Relaxed surfaces of Sc7As3Se (P3m1)

Miller indices refer to the conventional cell with roughly a = 3.7 Å, c = 20.3 Å. A slab's termination, or an adsorbate's site, needn't be the most stable one. Unless it was free, the lattice is the bulk crystal's, which may come from another functional.

A (0001) slab (3 As, 7 Sc and 1 Se atoms, net moment 1.6 μB), relaxed in r2SCAN with the first 6 atoms held:
11
Lattice="3.7468 0 0 -1.8734 3.2448 0 0 0 32.7611" pbc="T T F"
Sc 0 0 12.413
As 1.873 1.082 13.974
Sc 0 2.163 15.504
Se 0 0 17.269
Sc 0 2.163 19.03
As 1.873 1.082 20.539
Sc 0 0 7.644
Sc 1.873 1.082 9.91
Sc 0 0 22.137
As 0 2.163 23.781
Sc 1.873 1.082 25.225

A (10-10) slab (12 As, 28 Sc and 4 Se atoms, net moment 5.1 μB), relaxed in r2SCAN with the first 25 atoms held:
44
Lattice="3.7468 0 0 0 20.509 0 0 0 30.0425" pbc="T T F"
Sc 0 3.277 11.776
Sc 0 6.804 11.776
As 0 11.548 11.776
As 1.873 1.747 12.858
As 1.873 8.312 12.858
Sc 1.873 13.084 12.858
Sc 1.873 18.144 12.858
Sc 0 0.186 13.94
Se 0 5.042 13.94
Sc 0 9.942 13.94
Sc 0 15.732 13.94
Sc 1.873 3.277 15.021
Sc 1.873 6.804 15.021
As 1.873 11.548 15.021
As 0 1.747 16.103
As 0 8.312 16.103
Sc 0 13.084 16.103
Sc 0 18.144 16.103
Sc 1.873 0.186 17.184
Se 1.873 5.042 17.184
Sc 1.873 9.942 17.184
Sc 1.873 15.732 17.184
Sc 0 3.277 18.266
Sc 0 6.804 18.266
As 0 11.548 18.266
Se 0 5.079 7.412
Sc 1.873 3.431 8.575
Sc 1.873 6.72 8.597
As 0 1.742 9.386
As 0 8.378 9.44
Sc 0 18.145 10.311
Sc 1.873 0.343 10.673
Se 1.873 5.046 10.714
Sc 1.873 9.868 10.766
Sc 1.873 15.726 11.13
Sc 1.873 18.167 18.85
Sc 1.873 13.102 19.328
As 1.873 8.176 19.531
As 1.873 1.935 19.571
Sc 0 0.13 19.885
Sc 0 15.691 19.853
Sc 0 9.929 20.348
As 1.873 11.381 21.702
Sc 0 13.133 21.961
